Relaxed structures from a DFT study of the gas-phase silylation RhCl3 + SiH4 → Rh(SiH3)Cl2 + HCl

They can include metastable forms and fragments. Learned potentials proposed many of the starting structures.

The products' complex (3 Cl, 4 H, 1 Rh and 1 Si atoms, singlet), relaxed in ωB97X-D3(BJ):
9
pbc="F F F"
Rh -0.315 -1.2 -0.145
Cl -1.679 -1.118 -1.885
Cl 1.251 -1.461 1.7
Cl -1.587 -0.17 1.361
Si 0.34 0.883 -0.764
H 0.375 -0.827 2.43
H -0.763 1.793 -1.125
H 1.243 0.642 -1.924
H 1.135 1.457 0.352

The reactants' complex (3 Cl, 4 H, 1 Rh and 1 Si atoms, singlet), relaxed in ωB97X-D3(BJ):
9
pbc="F F F"
Rh -0.685 -0.691 0.173
Cl -1.721 0.745 1.632
Cl -2.567 -1.058 -0.95
Cl 0.494 -2.17 -1.126
Si 1.042 0.691 0.118
H 0.844 -0.472 1.169
H 2.156 0.486 -0.818
H -0.525 0.423 -0.88
H 0.962 2.046 0.681
